Relaxed surfaces of NaRuO6H6 (R-3)

Miller indices refer to the conventional cell with roughly a = 11.1 Å, c = 13.5 Å. A slab's termination, or an adsorbate's site, needn't be the most stable one. Unless it was free, the lattice is the bulk crystal's, which may come from another functional.

A (10-11) slab (48 H, 8 Na, 48 O and 8 Ru atoms), relaxed in r2SCAN+rVV10 with the first 44 atoms held:
112
Lattice="7.8282 0 0 -0.0164 7.8282 0 0 0 30.2758" pbc="T T F"
O 7.213 1.734 12.526
H 6.239 1.824 12.65
O 4.407 2.109 12.569
O 6.045 7.117 12.587
O 5.63 4.494 12.651
H 5.712 5.474 12.754
Ru 3.865 3.873 13.188
Na 7.779 3.873 13.188
Na 3.857 7.787 13.188
Ru 7.771 7.787 13.188
H 2.018 2.272 13.622
O 2.099 3.252 13.726
H 1.49 5.922 13.727
O 1.685 0.628 13.79
O 3.322 5.637 13.808
O 0.516 6.012 13.851
H 1.768 0.545 14.769
H 3.423 5.719 14.789
O 7.089 0.42 14.928
H 6.089 0.373 15.029
O 4.482 3.332 14.954
H 5.462 3.435 15.038
H 4.404 1.5 15.238
O 4.53 0.526 15.329
H 7.188 2.288 15.289
O 7.105 3.267 15.374
H 0.36 5.709 15.409
H 1.811 3.329 15.557
O 0.405 5.605 16.409
O 3.252 6.052 16.432
O 1.719 3.203 16.531
H 2.273 5.966 16.512
O 2.125 0.645 16.638
H 2.022 1.645 16.685
Na 3.857 3.865 17.102
Ru 7.771 3.865 17.102
Ru 3.848 7.779 17.102
Na 7.762 7.779 17.102
H 5.691 6.084 17.52
O 5.588 7.085 17.567
H 5.44 1.763 17.692
O 5.995 4.526 17.674
O 4.461 1.678 17.773
O 7.308 2.124 17.796
H 4.666 0.017 6.973
H 1.541 3.318 7.636
O 6.851 3.333 7.615
H 7.494 5.591 7.584
O 4.754 0.698 7.651
H 6.285 2.546 7.689
H 2.516 6.14 8.293
O 0.182 5.606 8.401
O 3.472 6.139 8.471
O 1.63 3.265 8.596
H 2.087 1.622 8.768
O 2.184 0.646 8.908
Na 3.802 3.913 9.233
Ru 3.95 0.009 9.297
Ru 7.654 3.869 9.27
Na -0.01 7.792 9.296
H 5.715 6.134 9.803
H 5.471 1.833 9.925
O 5.921 4.503 9.928
O 5.669 7.127 9.869
O 4.49 1.75 9.986
O 7.29 2.123 9.975
H 5.868 4.411 10.913
O 0.613 4.522 10.924
H 7.344 2.02 10.982
O 3.209 7.194 11.038
H 0.498 5.494 11.064
H 3.35 6.224 11.127
H 2.258 4.32 11.339
H 1.661 7.354 11.35
O 3.239 4.398 11.418
O 0.656 7.321 11.455
H 4.309 2.034 11.582
H 5.951 7.2 11.598
H 5.899 4.388 18.645
H 7.347 2.025 18.79
O 0.623 4.463 18.815
H 0.545 5.447 18.902
O 3.195 7.221 18.883
H 3.328 6.245 18.978
H 2.309 4.339 19.173
O 0.615 7.252 19.244
H 1.612 7.341 19.165
O 3.282 4.469 19.271
H 5.907 7.113 19.316
H 4.285 1.985 19.401
O 5.971 7.048 20.302
O 7.149 1.681 20.408
O 4.374 2.058 20.386
H 6.167 1.76 20.47
O 5.638 4.422 20.53
H 5.699 5.409 20.568
Ru 3.849 3.812 21.031
Na 7.787 3.831 20.969
Ru 7.676 7.691 20.964
Na 3.854 7.747 21.075
H 2.003 2.228 21.272
O 2.067 3.203 21.393
O 1.628 0.552 21.558
H 1.339 5.91 21.741
O 0.362 5.965 21.706
O 3.331 5.575 21.793
H 1.504 0.752 22.495
O 6.906 0.27 22.678
H 3.451 5.436 22.742
H 5.356 3.14 22.835
O 4.4 3.262 22.795
H 7.022 7.318 23.233

A (10-11) slab (48 H, 8 Na, 48 O and 8 Ru atoms, net moment 4 μB), relaxed in r2SCAN+rVV10 with the first 48 atoms held:
112
Lattice="7.8282 0 0 -0.0164 7.8282 0 0 0 30.4675" pbc="T T F"
O 3.248 4.414 11.623
O 0.64 7.326 11.65
H 4.306 2.027 11.788
H 5.961 7.2 11.808
O 7.213 1.734 12.726
O 4.407 2.109 12.769
O 6.045 7.117 12.787
H 6.239 1.824 12.85
O 5.63 4.494 12.851
H 5.712 5.474 12.955
Ru 3.865 3.873 13.389
Na 7.779 3.873 13.389
Na 3.857 7.787 13.389
Ru 7.771 7.787 13.389
H 2.018 2.272 13.823
O 2.099 3.252 13.926
H 1.49 5.922 13.927
O 1.685 0.628 13.99
O 3.322 5.637 14.008
O 0.516 6.012 14.051
H 1.768 0.545 14.969
H 3.423 5.719 14.989
O 7.089 0.42 15.128
H 6.089 0.373 15.229
O 4.482 3.332 15.154
H 5.462 3.435 15.238
H 4.404 1.5 15.439
O 4.53 0.526 15.529
H 7.188 2.288 15.489
O 7.105 3.267 15.574
H 0.36 5.709 15.609
H 1.811 3.329 15.758
O 0.405 5.605 16.61
O 3.252 6.052 16.632
O 1.719 3.203 16.731
H 2.273 5.966 16.713
O 2.125 0.645 16.838
H 2.022 1.645 16.885
Na 3.857 3.865 17.303
Ru 7.771 3.865 17.303
Ru 3.848 7.779 17.303
Na 7.762 7.779 17.303
H 5.691 6.084 17.721
O 5.588 7.085 17.767
H 5.44 1.763 17.893
O 5.995 4.526 17.875
O 4.461 1.678 17.974
O 7.308 2.124 17.996
H 4.952 0.168 7.137
H 6.078 3.56 7.209
O 6.605 2.921 7.7
H 1.488 3.307 7.745
O 4.939 0.827 7.84
H 6.019 2.109 7.825
H 6.978 5.822 8.247
H 2.699 6.245 8.228
O 0.042 5.507 8.45
O 3.616 6.171 8.533
O 1.575 3.227 8.703
H 2.136 1.611 8.879
O 2.284 0.631 8.962
Ru 7.599 3.8 9.434
Ru 4.043 0.028 9.456
Na 3.689 3.913 9.467
Na 0.108 7.761 9.476
H 5.71 6.076 10.004
O 5.734 7.081 9.975
O 7.178 2.031 10.139
O 5.855 4.473 10.076
O 4.522 1.741 10.188
H 5.524 1.855 10.151
H 7.339 1.937 11.121
O 0.613 4.449 11.053
H 5.808 4.389 11.058
H 0.383 5.39 11.2
H 3.399 6.214 11.249
O 3.27 7.186 11.151
H 2.264 4.335 11.533
H 1.632 7.335 11.555
H 5.883 4.346 18.838
H 7.351 2.005 18.988
O 0.623 4.452 19.015
H 0.542 5.439 19.106
O 3.189 7.222 19.072
H 3.336 6.252 19.195
H 1.605 7.307 19.345
O 0.611 7.195 19.418
H 2.309 4.376 19.512
H 5.894 7.09 19.486
H 4.381 1.943 19.619
O 3.283 4.503 19.606
O 5.957 6.966 20.467
O 7.143 1.601 20.604
O 4.384 1.978 20.612
O 5.575 4.342 20.594
H 5.603 5.334 20.606
H 6.163 1.689 20.678
Ru 7.666 7.601 21.146
H 2.08 2.108 21.244
Na 7.743 3.75 21.16
Na 3.843 7.672 21.248
Ru 3.883 3.728 21.332
O 2.095 3.086 21.363
O 1.608 0.487 21.738
H 1.358 5.812 21.842
O 3.142 5.608 21.922
O 0.367 5.877 21.851
H 1.451 0.749 22.654
O 6.898 0.147 22.868
O 4.33 3.643 22.926
H 3.189 5.577 22.885
H 7.024 7.183 23.404

A (01-12) slab (48 H, 8 Na, 48 O and 8 Ru atoms), relaxed in r2SCAN+rVV10 with the first 51 atoms held:
112
Lattice="7.8282 0 0 0 11.0824 0 0 0 27.9488" pbc="T T F"
O 3.355 0.811 11.532
O 4.494 6.29 11.542
H 5.473 6.408 11.545
H 1.523 1.07 11.675
O 6.078 2.722 11.713
O 1.751 8.247 11.74
O 0.549 1.046 11.827
O 7.341 6.59 11.873
H 3.456 0.176 12.284
H 7.386 5.81 12.508
Na 3.889 2.771 12.612
Ru 7.804 2.771 12.612
Na 3.889 8.312 12.612
Ru 7.804 8.312 12.612
H 0.393 10.813 12.715
H 4.323 5.365 12.94
O 7.23 4.495 13.396
O 0.438 10.034 13.351
O 1.701 2.82 13.51
H 6.256 4.471 13.548
O 6.027 8.376 13.483
O 4.424 4.73 13.692
H 2.306 10.216 13.678
O 3.285 10.334 13.682
H 1.785 2.069 14.145
H 5.935 7.599 14.083
H 6.105 1.764 14.207
O 7.106 1.868 14.168
O 0.641 7.514 14.258
H 2.284 7.158 14.377
O 4.546 1.66 14.527
O 3.264 7.171 14.509
H 5.724 9.588 14.475
H 2.034 4.101 14.553
H 0.558 8.147 15.009
H 4.42 2.413 15.151
O 5.621 10.263 15.215
O 2.116 4.722 15.318
Ru 3.881 0 15.376
Na 7.795 0 15.376
Ru 3.881 5.541 15.376
Na 7.795 5.541 15.376
O 5.647 6.36 15.434
O 2.141 0.819 15.538
H 3.342 8.669 15.602
H 7.204 2.936 15.743
O 4.498 3.911 16.244
H 5.728 6.981 16.2
O 3.216 9.422 16.225
H 2.038 1.495 16.278
H 5.479 3.925 16.376
H 3.915 5.407 7.413
H 4.984 10.752 7.733
O 4.083 10.54 8.002
O 3.654 4.76 8.081
H 3.126 1.819 8.203
O 4.938 7.042 8.979
H 2.179 9.471 9.029
O 2.964 1.719 9.149
H 5.73 3.961 9.051
H 4.536 7.873 9.293
O 2.024 10.172 9.676
Ru 3.767 0.052 9.806
O 5.576 0.759 9.825
O 5.826 4.607 9.763
Ru 4.029 5.539 9.797
Na 7.758 0.013 9.922
Na 0.146 5.528 9.924
O 2.323 6.426 9.873
H 3.256 3.147 9.98
H 6.793 8.364 10.403
H 5.667 1.426 10.549
O 3.284 3.91 10.618
H 2.225 7.04 10.646
O 4.403 9.491 10.638
H 5.355 9.589 10.85
H 1.731 3.761 11.047
O 7.077 9.105 10.961
H 6.017 3.468 11.056
H 1.826 9.005 11.117
O 0.733 3.741 11.154
O 7.099 3.586 16.473
H 6.05 9.07 16.532
O 0.666 9.212 16.49
H 1.663 9.362 16.488
H 1.749 3.466 16.619
O 4.431 0.662 17.088
H 5.419 0.789 17.125
O 3.378 6.321 17.138
O 6.103 8.352 17.209
O 7.118 1.058 17.339
O 1.704 2.734 17.271
H 1.59 6.598 17.257
O 0.609 6.602 17.366
H 3.485 5.606 17.778
H 7.249 0.303 17.957
Na 3.822 2.568 18.131
Ru 7.73 2.753 18.142
Ru 0.03 8.321 18.082
Na 3.967 8.353 18.097
H 0.406 5.175 18.291
O 0.259 4.445 18.942
O 1.802 8.433 18.924
O 5.941 2.876 18.977
O 7.501 10.039 19.013
O 6.975 7.433 19.545
H 0.431 0.84 19.577
O 0.685 1.777 19.582
H 6.066 3.576 19.629
H 1.686 9.159 19.551
H 7.334 6.544 19.691
H 6.893 9.849 19.738

A (11-20) slab (48 H, 8 Na, 48 O and 8 Ru atoms), relaxed in r2SCAN+rVV10 with the first 51 atoms held:
112
Lattice="7.8282 0 0 -0.0329 11.0591 0 0 0 28.0467" pbc="T T F"
H 1.69 1.17 11.587
O 0.69 1.208 11.692
O 7.138 6.648 11.796
H 6.011 1.232 11.893
H 1.844 6.822 11.881
H 3.375 0.225 12.237
H 7.221 5.897 12.429
O 1.718 3.664 12.545
O 6.027 9.166 12.53
O 6.094 1.866 12.643
Ru -0.008 2.765 12.594
Na 3.906 2.765 12.594
Ru -0.025 8.294 12.594
Na 3.889 8.294 12.594
O 1.751 7.423 12.658
H 0.558 10.692 12.759
H 4.437 5.304 12.951
H 1.801 4.298 13.295
H 5.935 9.766 13.307
O 0.641 9.94 13.392
O 7.122 4.322 13.496
H 6.122 4.36 13.601
O 4.563 4.681 13.705
H 2.284 10.059 13.748
O 3.264 10.192 13.734
H 5.761 0.824 13.924
H 2.055 6.431 13.87
H 1.54 1.828 14.295
O 0.566 1.98 14.318
O 7.341 7.555 14.316
O 5.679 0.058 14.546
O 2.158 5.691 14.545
H 5.473 7.227 14.498
O 3.372 1.685 14.553
O 4.494 7.224 14.616
H 7.386 8.191 15.096
H 3.473 2.437 15.188
Na 0 0 15.365
Ru 3.914 0 15.365
Na -0.016 5.53 15.365
Ru 3.898 5.53 15.365
H 4.323 8.622 15.541
H 0.409 2.868 15.634
O 3.301 3.835 16.113
H 2.322 3.832 16.231
O 5.638 5.368 16.184
O 4.424 9.374 16.176
O 2.116 11.001 16.184
O 0.454 3.504 16.413
O 7.23 9.079 16.411
H 6.256 9.231 16.434
H 3.839 4.656 7.616
H 3.906 9.708 7.85
H 4.73 1.604 8.192
O 3.155 4.642 8.297
O 4.622 10.158 8.318
H 5.486 6.679 8.512
H 2.207 1.036 8.564
O 2.158 0.178 9.007
O 5.593 5.842 8.984
O 3.281 7.26 9.031
O 4.401 1.716 9.091
H 3.405 8.02 9.646
Na 7.733 5.409 9.8
Ru 3.815 5.602 9.83
Ru 3.939 0.004 9.856
Na 7.825 0.014 9.868
H 4.353 3.202 9.961
H 0.79 8.274 10.251
O 4.462 3.921 10.621
O 3.269 9.398 10.636
O 2.051 5.511 10.666
O 5.658 10.957 10.679
O 0.414 8.982 10.793
H 2.316 9.475 10.84
O 7.264 3.489 10.869
H 6.286 3.607 10.869
H 1.991 4.736 11.28
H 5.743 10.188 11.314
O 3.258 0.865 11.495
O 4.462 6.421 11.495
H 5.438 6.531 11.456
H 2.02 10.198 16.748
H 5.756 4.628 16.844
O 4.565 0.901 16.933
H 5.551 0.999 16.926
O 3.237 6.422 17.038
H 1.623 6.766 17.108
O 7.183 1.16 17.347
O 0.64 6.704 17.255
H 5.924 6.691 17.381
H 1.87 1.234 17.531
H 3.245 5.739 17.721
H 7.129 0.463 18.033
Na 3.969 2.684 18.115
O 5.993 7.314 18.14
Ru 7.699 8.226 18.145
Na 3.921 8.386 18.119
O 1.679 9.111 18.088
Ru 0.1 2.789 18.176
O 6.081 3.644 18.21
H 0.745 5.149 18.203
O 1.832 1.898 18.255
H 1.56 9.87 18.674
O 0.792 4.443 18.884
H 6.198 4.351 18.859
O 6.995 9.832 18.987
O 7.563 2.103 19.928
H 0.19 6.62 19.941
O 0.258 7.586 19.91
H 7.01 9.713 19.946
H 0.521 1.629 20.226

A (21-31) slab (72 H, 12 Na, 72 O and 12 Ru atoms), relaxed in r2SCAN+rVV10 with the first 93 atoms held:
168
Lattice="7.8282 0 0 -0.0493 17.4897 0 0 0 29.1524" pbc="T T F"
O 6.027 4.325 11.737
H 1.657 7.529 11.814
O 4.407 10.368 11.758
O 0.657 7.532 11.925
O 7.213 10.013 11.887
H 6.239 10.15 11.958
H 2.055 1.306 12.142
H 3.342 6.427 12.131
H 5.978 7.491 12.123
H 3.423 14.59 12.127
O 2.099 11.908 12.281
H 0.558 5.7 12.439
O 2.158 0.391 12.548
H 2.018 10.985 12.627
H 5.935 4.648 12.665
H 0.36 14.858 12.686
O 0.641 4.786 12.8
O 7.341 2.232 12.921
H 5.473 1.863 12.99
O 6.061 7.855 13.036
O 4.494 1.823 13.101
H 2.284 4.787 13.176
O 3.264 4.916 13.205
Na 3.873 8.723 13.274
Ru 7.787 8.723 13.274
O 4.482 12.529 13.343
Ru 3.848 17.468 13.274
Na 7.762 17.468 13.274
H 5.462 12.659 13.372
O 3.252 15.623 13.447
O 1.685 9.591 13.512
O 0.405 15.214 13.627
H 2.273 15.583 13.558
O 7.105 12.659 13.748
H 7.386 2.587 13.862
H 5.728 6.46 13.921
H 1.811 12.797 13.884
O 5.588 17.055 14
H 7.188 11.746 14.11
O 5.647 5.537 14.268
H 4.323 2.855 14.421
H 1.768 9.955 14.425
H 4.404 11.018 14.418
H 5.691 16.139 14.406
H 1.507 7.296 14.591
O 7.089 9.913 14.623
O 0.533 7.432 14.661
H 6.089 9.917 14.735
O 3.339 7.077 14.79
O 1.719 13.12 14.811
O 4.53 10.188 14.935
Ru 3.881 5.223 15.026
Na 7.795 5.223 15.026
Na 3.857 13.967 15.026
Ru 7.771 13.967 15.026
O 3.233 0.257 15.118
O 5.995 14.815 15.241
H 1.674 0.529 15.318
O 4.424 3.368 15.262
O 0.673 0.532 15.429
O 7.23 3.013 15.391
H 6.256 3.149 15.462
H 5.994 0.49 15.627
H 3.44 7.59 15.631
H 2.022 11.796 15.646
H 3.309 16.917 15.635
O 2.116 4.908 15.785
H 0.525 16.189 15.942
H 2.034 3.985 16.131
O 2.125 10.88 16.052
H 0.376 7.858 16.19
H 5.902 15.138 16.168
O 0.608 15.276 16.304
O 7.308 12.721 16.425
O 6.078 0.854 16.54
H 5.44 12.352 16.494
O 4.461 12.312 16.605
H 2.251 15.276 16.68
O 3.231 15.406 16.709
Na 3.889 1.722 16.778
Ru 7.804 1.722 16.778
O 4.498 5.529 16.847
Ru 3.865 10.467 16.778
Na 7.779 10.467 16.778
H 5.479 5.659 16.876
O 1.701 2.59 17.016
O 3.268 8.622 16.951
O 0.421 8.214 17.131
H 2.289 8.582 17.062
O 7.121 5.659 17.252
H 1.827 5.797 17.388
H 7.353 13.076 17.366
H 5.695 16.95 17.425
H 3.928 6.527 7.387
O 4.645 6.705 8.008
H 2.164 8.283 8.842
H 4.663 8.983 8.757
O 2.101 7.332 9.002
H 3.893 12.042 9.111
H 0.012 4.29 9.245
O 4.278 8.808 9.624
O 3.197 11.839 9.747
Ru 3.879 6.916 9.769
Na 7.786 7 9.831
H 2.319 5.013 9.917
O 3.295 5.083 9.914
O 0.381 4.701 10.037
O 7.079 2.276 10.219
H 1.668 2.216 10.402
O 5.642 6.59 10.514
H 6.451 1.632 10.577
H 5.525 13.645 10.572
O 5.645 12.711 10.787
H 5.741 5.671 10.885
H 4.302 9.886 10.905
H 3.965 16.598 11
O 1.747 2.651 11.262
O 3.359 14.083 11.281
Na -0.026 12.099 11.415
Na 3.883 3.49 11.517
Ru 7.774 3.483 11.536
Ru 3.853 12.242 11.512
O 4.6 17.111 11.519
O 3.213 7.25 11.607
O 5.601 9.981 17.471
H 7.082 4.781 17.687
H 1.6 3.149 17.801
O 5.607 16.038 17.803
H 5.701 9.071 17.87
H 4.274 13.348 17.911
O 7.046 2.952 18.082
O 0.447 0.512 18.223
H 1.424 0.443 18.287
O 1.775 6.105 18.321
O 3.332 0.123 18.414
Na 3.901 6.891 18.495
Ru 3.819 15.697 18.549
Na 7.767 15.717 18.523
Ru 0.039 6.955 18.553
O 3.215 10.792 18.644
H 1.579 11.079 18.805
O 4.373 13.852 18.756
O 6.018 7.733 18.874
O 0.596 10.974 18.895
H 7.129 2.579 18.968
H 5.878 10.862 19.019
O 7.145 13.51 18.954
H 6.166 13.613 18.952
H 3.264 9.941 19.097
O 2.055 15.308 19.19
H 3.478 0.436 19.317
H 0.698 9.181 19.297
H 1.973 14.39 19.55
H 6.15 8.228 19.695
O 0.716 8.31 19.752
O 5.923 11.233 19.928
O 7.544 5.742 20
H 0.524 5.231 20.136
Ru 7.631 12.079 20.264
Na 3.883 12.304 20.307
O 4.398 16.033 20.358
H 5.36 16.005 20.424
O 1.604 12.97 20.497
H 0.269 9.922 21.296
H 1.475 13.489 21.301
O 0.239 10.825 21.65
O 6.901 13.174 21.666
H 6.953 12.655 22.48
